Relaxed structures from a DFT study of CF4 adsorbed on α-cristobalite SiO2(101) with 4.9 single silanols per nm²

They can include metastable forms and reference structures, such as a clean host or a free molecule. Learned potentials proposed many of the starting structures, and made any amorphous part.

A slab (CF4H16O64Si32), relaxed in r2SCAN+rVV10 with the first 40 atoms held:
117
Lattice="12.8567 0 0 -2.0524 12.6918 0 0 0 25" pbc="T T F"
H 7.08 2.814 5
H 3.353 5.987 5
H -0.375 9.16 5
H 8.755 12.333 5
H 1.73 0.184 5.474
H 10.859 3.357 5.474
H 7.132 6.53 5.474
H 3.405 9.703 5.474
O 5.86 1.102 6.332
O 2.133 4.275 6.332
O 11.262 7.448 6.332
O 7.535 10.621 6.332
Si 6.589 2.542 6.355
Si 2.862 5.715 6.355
Si -0.866 8.888 6.355
Si 8.264 12.061 6.355
Si 2.254 0.294 6.843
O 9.267 0.518 6.773
Si 11.383 3.467 6.843
O 5.539 3.691 6.773
Si 7.656 6.64 6.843
O 1.812 6.864 6.773
Si 3.929 9.813 6.843
O 10.941 10.037 6.773
O 0 2.816 6.898
O 9.129 5.989 6.898
O 5.402 9.162 6.898
O 1.675 12.335 6.898
Si 5.232 0.017 7.345
O 2.383 1.84 7.29
Si 1.505 3.19 7.345
O 11.512 5.013 7.29
Si 10.634 6.363 7.345
O 7.785 8.186 7.29
Si 6.907 9.536 7.345
O 4.058 11.358 7.29
O 7.806 2.577 7.414
O 4.078 5.75 7.414
O 0.351 8.923 7.414
O 9.48 12.096 7.414
Si 9.105 1.718 7.853
O 10.407 2.675 7.864
Si 5.378 4.892 7.852
O 6.68 5.848 7.863
Si 1.651 8.065 7.854
O 2.953 9.021 7.863
Si 10.78 11.238 7.853
O -0.775 12.194 7.863
O 5.248 0.658 8.824
O 1.521 3.832 8.824
O 10.652 7.009 8.822
O 6.92 10.178 8.824
O 5.184 4.317 9.349
O 8.916 1.142 9.351
O 1.462 7.491 9.353
O 10.592 10.666 9.353
O 0.047 2.188 10.244
O 9.185 5.363 10.245
O 1.726 11.704 10.246
Si 4.567 0.427 10.263
Si 0.84 3.601 10.262
Si 9.973 6.778 10.262
O 5.446 8.537 10.251
Si 6.24 9.949 10.265
O 3.553 1.641 10.587
O -0.17 4.817 10.588
O 8.961 7.993 10.588
O 5.232 11.166 10.593
Si 9.379 1.365 10.889
Si 5.653 4.54 10.884
Si 1.924 7.71 10.892
Si 11.054 10.886 10.892
O 7.126 3.938 11.133
O 10.849 0.758 11.153
O 9.499 2.934 11.246
O 5.768 6.107 11.247
O 3.393 7.104 11.155
O -0.333 10.28 11.155
O 2.04 9.278 11.256
O -1.685 12.455 11.256
O 5.724 0.453 11.395
Si 12.395 1.142 11.382
O 1.999 3.62 11.393
Si 8.672 4.312 11.375
O 11.13 6.799 11.393
Si 4.941 7.485 11.385
O 7.4 9.969 11.394
Si 1.215 10.659 11.384
Si 3.324 2.759 11.739
Si -0.404 5.933 11.742
Si 8.725 9.108 11.742
Si 4.997 12.285 11.745
O 8.319 0.59 11.834
O 4.596 3.754 11.827
O 0.865 6.93 11.835
O 9.993 10.107 11.834
O -0.227 1.822 12.845
O 8.908 4.978 12.845
O 1.452 11.336 12.847
O 5.179 8.154 12.851
H 0.677 1.772 13.185
O 2.979 2.04 13.159
H 9.818 4.94 13.173
O -0.761 5.203 13.154
H 6.084 8.105 13.188
O 8.373 8.38 13.156
H 2.359 11.293 13.182
O 4.644 11.562 13.162
H -0.361 4.344 13.33
H 8.782 7.528 13.34
H 5.058 10.713 13.35
H 3.397 1.195 13.352
F 6.844 2.695 13.813
F 6.198 4.74 14.134
C 6.442 3.576 14.716
F 5.336 3.135 15.294
F 7.387 3.731 15.63

A slab (CF4H16O64Si32), relaxed in r2SCAN+rVV10 with the first 40 atoms held:
117
Lattice="12.8567 0 0 -2.0524 12.6918 0 0 0 25" pbc="T T F"
H 7.08 2.814 5
H 3.353 5.987 5
H -0.375 9.16 5
H 8.755 12.333 5
H 1.73 0.184 5.474
H 10.859 3.357 5.474
H 7.132 6.53 5.474
H 3.405 9.703 5.474
O 5.86 1.102 6.332
O 2.133 4.275 6.332
O 11.262 7.448 6.332
O 7.535 10.621 6.332
Si 6.589 2.542 6.355
Si 2.862 5.715 6.355
Si -0.866 8.888 6.355
Si 8.264 12.061 6.355
Si 2.254 0.294 6.843
O 9.267 0.518 6.773
Si 11.383 3.467 6.843
O 5.539 3.691 6.773
Si 7.656 6.64 6.843
O 1.812 6.864 6.773
Si 3.929 9.813 6.843
O 10.941 10.037 6.773
O 0 2.816 6.898
O 9.129 5.989 6.898
O 5.402 9.162 6.898
O 1.675 12.335 6.898
Si 5.232 0.017 7.345
O 2.383 1.84 7.29
Si 1.505 3.19 7.345
O 11.512 5.013 7.29
Si 10.634 6.363 7.345
O 7.785 8.186 7.29
Si 6.907 9.536 7.345
O 4.058 11.358 7.29
O 7.806 2.577 7.414
O 4.078 5.75 7.414
O 0.351 8.923 7.414
O 9.48 12.096 7.414
Si 9.105 1.718 7.854
O 10.407 2.675 7.864
Si 5.378 4.892 7.852
O 6.68 5.848 7.864
Si 1.651 8.065 7.854
O 2.953 9.02 7.863
Si 10.78 11.238 7.854
O -0.775 12.194 7.863
O 5.249 0.658 8.824
O 1.522 3.831 8.824
O 10.652 7.008 8.822
O 6.92 10.177 8.825
O 5.183 4.316 9.349
O 8.916 1.142 9.352
O 1.46 7.492 9.354
O 10.592 10.666 9.354
O 0.047 2.185 10.245
O 9.186 5.359 10.243
O 5.446 8.534 10.248
O 1.727 11.7 10.243
Si 4.566 0.424 10.262
Si 0.84 3.598 10.263
Si 9.973 6.775 10.262
Si 6.24 9.946 10.264
O 3.55 1.637 10.585
O -0.17 4.815 10.587
O 8.959 7.989 10.587
O 5.23 11.163 10.591
Si 9.377 1.363 10.89
Si 5.651 4.537 10.884
Si 1.922 7.71 10.893
Si 11.052 10.885 10.893
O 7.125 3.937 11.135
O 10.847 0.757 11.154
O 5.765 6.105 11.248
O 3.392 7.103 11.155
O -0.334 10.28 11.156
O 9.496 2.931 11.25
O 2.038 9.277 11.259
O -1.688 12.453 11.259
O 5.723 0.451 11.393
Si 12.394 1.14 11.384
O 1.998 3.616 11.394
Si 8.671 4.311 11.376
O 11.13 6.796 11.393
Si 4.939 7.484 11.384
O 7.399 9.966 11.394
Si 1.214 10.659 11.384
Si 3.323 2.754 11.739
Si -0.406 5.93 11.741
Si 8.723 9.104 11.742
Si 4.995 12.28 11.744
O 8.317 0.585 11.835
O 4.595 3.749 11.826
O 0.864 6.926 11.835
O 9.992 10.102 11.834
O -0.228 1.822 12.846
O 8.909 4.981 12.845
O 5.178 8.155 12.849
O 1.453 11.341 12.845
H 0.675 1.772 13.187
O 2.981 2.03 13.156
H 9.818 4.938 13.174
O -0.764 5.197 13.151
H 6.082 8.103 13.188
O 8.372 8.372 13.154
H 2.359 11.296 13.18
O 4.639 11.554 13.158
H 3.383 1.173 13.334
H -0.367 4.337 13.324
H 8.774 7.515 13.329
H 5.043 10.699 13.338
F 6.844 2.723 13.846
F 6.197 4.776 14.116
C 6.469 3.635 14.731
F 5.385 3.209 15.363
F 7.443 3.827 15.606

A slab (CF4H16O64Si32), relaxed in r2SCAN+rVV10 with the first 40 atoms held:
117
Lattice="12.8567 0 0 -2.0524 12.6918 0 0 0 25" pbc="T T F"
H 7.08 2.814 5
H 3.353 5.987 5
H -0.375 9.16 5
H 8.755 12.333 5
H 1.73 0.184 5.474
H 10.859 3.357 5.474
H 7.132 6.53 5.474
H 3.405 9.703 5.474
O 5.86 1.102 6.332
O 2.133 4.275 6.332
O 11.262 7.448 6.332
O 7.535 10.621 6.332
Si 6.589 2.542 6.355
Si 2.862 5.715 6.355
Si -0.866 8.888 6.355
Si 8.264 12.061 6.355
Si 2.254 0.294 6.843
O 9.267 0.518 6.773
Si 11.383 3.467 6.843
O 5.539 3.691 6.773
Si 7.656 6.64 6.843
O 1.812 6.864 6.773
Si 3.929 9.813 6.843
O 10.941 10.037 6.773
O 0 2.816 6.898
O 9.129 5.989 6.898
O 5.402 9.162 6.898
O 1.675 12.335 6.898
Si 5.232 0.017 7.345
O 2.383 1.84 7.29
Si 1.505 3.19 7.345
O 11.512 5.013 7.29
Si 10.634 6.363 7.345
O 7.785 8.186 7.29
Si 6.907 9.536 7.345
O 4.058 11.358 7.29
O 7.806 2.577 7.414
O 4.078 5.75 7.414
O 0.351 8.923 7.414
O 9.48 12.096 7.414
Si 9.105 1.718 7.854
O 10.407 2.675 7.864
Si 5.378 4.892 7.853
O 6.68 5.848 7.863
Si 1.651 8.065 7.853
O 2.952 9.021 7.863
Si 10.78 11.238 7.852
O -0.775 12.193 7.863
O 5.251 0.662 8.822
O 1.518 3.831 8.825
O 10.65 7.005 8.824
O 6.924 10.178 8.823
O 10.585 10.664 9.349
O 8.916 1.145 9.353
O 5.19 4.32 9.353
O 1.462 7.488 9.351
O 0.047 2.188 10.25
O 9.182 5.356 10.245
O 5.451 8.532 10.244
O 1.733 11.707 10.245
Si 4.572 0.43 10.262
Si 0.839 3.601 10.265
Si 9.97 6.771 10.263
Si 6.243 9.945 10.262
O 3.559 1.645 10.589
O -0.171 4.817 10.594
O 8.955 7.984 10.588
O 5.232 11.161 10.588
Si 9.379 1.363 10.892
Si 5.652 4.54 10.892
Si 1.925 7.709 10.888
Si 11.055 10.884 10.884
O -0.328 10.283 11.131
O 10.849 0.757 11.154
O 7.122 3.933 11.154
O 3.395 7.103 11.151
O 2.044 9.278 11.248
O 9.495 2.931 11.256
O 5.77 6.108 11.256
O -1.687 12.451 11.252
O 5.73 0.452 11.394
Si 12.396 1.138 11.385
O 1.999 3.621 11.394
Si 8.67 4.312 11.384
O 11.128 6.797 11.394
Si 4.942 7.486 11.381
O 7.402 9.965 11.393
Si 1.218 10.657 11.375
Si 3.324 2.761 11.742
Si -0.405 5.936 11.745
Si 8.726 9.103 11.74
Si 4.998 12.277 11.742
O 8.321 0.582 11.835
O 4.592 3.76 11.834
O 0.866 6.932 11.833
O 10 10.096 11.827
O 8.907 4.989 12.847
O 5.175 8.168 12.844
O 1.453 11.322 12.845
O -0.224 1.81 12.85
H 0.681 1.761 13.188
O 2.972 2.034 13.157
H 9.813 4.947 13.182
O -0.758 5.215 13.162
H 6.079 8.118 13.185
O 8.38 8.386 13.159
H 2.362 11.285 13.173
O 4.642 11.547 13.154
H 3.381 1.182 13.34
H -0.348 4.364 13.349
H 5.04 10.688 13.329
H 8.799 7.542 13.355
F -0.579 8.995 13.786
F -1.247 11.025 14.154
C -0.988 9.851 14.709
F 10.768 9.384 15.28
F -0.044 9.997 15.625

A slab (CF4H16O64Si32), relaxed in r2SCAN+rVV10 with the first 40 atoms held:
117
Lattice="12.8567 0 0 -2.0524 12.6918 0 0 0 25" pbc="T T F"
H 7.08 2.814 5
H 3.353 5.987 5
H -0.375 9.16 5
H 8.755 12.333 5
H 1.73 0.184 5.474
H 10.859 3.357 5.474
H 7.132 6.53 5.474
H 3.405 9.703 5.474
O 5.86 1.102 6.332
O 2.133 4.275 6.332
O 11.262 7.448 6.332
O 7.535 10.621 6.332
Si 6.589 2.542 6.355
Si 2.862 5.715 6.355
Si -0.866 8.888 6.355
Si 8.264 12.061 6.355
Si 2.254 0.294 6.843
O 9.267 0.518 6.773
Si 11.383 3.467 6.843
O 5.539 3.691 6.773
Si 7.656 6.64 6.843
O 1.812 6.864 6.773
Si 3.929 9.813 6.843
O 10.941 10.037 6.773
O 0 2.816 6.898
O 9.129 5.989 6.898
O 5.402 9.162 6.898
O 1.675 12.335 6.898
Si 5.232 0.017 7.345
O 2.383 1.84 7.29
Si 1.505 3.19 7.345
O 11.512 5.013 7.29
Si 10.634 6.363 7.345
O 7.785 8.186 7.29
Si 6.907 9.536 7.345
O 4.058 11.358 7.29
O 7.806 2.577 7.414
O 4.078 5.75 7.414
O 0.351 8.923 7.414
O 9.48 12.096 7.414
Si 9.106 1.719 7.854
O 10.407 2.675 7.864
Si 5.378 4.892 7.854
O 6.68 5.848 7.863
Si 1.651 8.065 7.853
O 2.953 9.02 7.863
Si 10.78 11.238 7.852
O -0.775 12.194 7.863
O 5.249 0.661 8.822
O 1.521 3.83 8.824
O 10.651 7.005 8.824
O 6.918 10.178 8.824
O 8.918 1.146 9.354
O 5.189 4.321 9.354
O 1.458 7.493 9.352
O 10.593 10.665 9.351
O 0.042 2.19 10.248
O 9.176 5.359 10.242
O 5.445 8.532 10.246
O 1.725 11.706 10.241
Si 4.566 0.429 10.26
Si 0.838 3.601 10.263
Si 9.969 6.772 10.262
Si 6.239 9.944 10.264
O 3.553 1.644 10.584
O -0.17 4.82 10.587
O 8.959 7.988 10.589
O 5.231 11.161 10.597
Si 9.377 1.368 10.893
Si 5.648 4.54 10.893
Si 1.921 7.713 10.891
Si 11.055 10.888 10.889
O 10.846 0.76 11.162
O 7.119 3.935 11.157
O 3.389 7.102 11.151
O -0.332 10.283 11.154
O 9.494 2.936 11.255
O 5.763 6.108 11.261
O 2.04 9.281 11.255
O -1.687 12.456 11.253
O 5.724 0.452 11.39
Si 12.393 1.142 11.386
O 1.995 3.619 11.395
Si 8.667 4.316 11.383
O 11.125 6.792 11.395
Si 4.934 7.487 11.386
O 7.399 9.958 11.391
Si 1.216 10.662 11.381
Si 3.32 2.757 11.74
Si -0.406 5.933 11.742
Si 8.729 9.106 11.74
Si 4.995 12.283 11.744
O 8.315 0.591 11.835
O 4.588 3.756 11.833
O 0.86 6.935 11.835
O 9.995 10.108 11.829
O 8.906 4.997 12.844
O 5.156 8.168 12.848
O 1.454 11.345 12.842
O -0.224 1.817 12.85
H 0.684 1.777 13.181
O 2.97 2.025 13.152
H 9.812 4.951 13.18
O -0.755 5.202 13.155
H 6.057 8.144 13.196
O 8.396 8.386 13.162
H 2.361 11.302 13.177
O 4.638 11.571 13.164
H 3.364 1.162 13.321
H -0.356 4.344 13.33
H 8.784 7.521 13.33
H 5.048 10.724 13.368
F 8.007 11.447 13.892
F 6.611 10.129 14.895
C 7.595 11.013 15.071
F 8.593 10.432 15.709
F 7.139 12.028 15.783
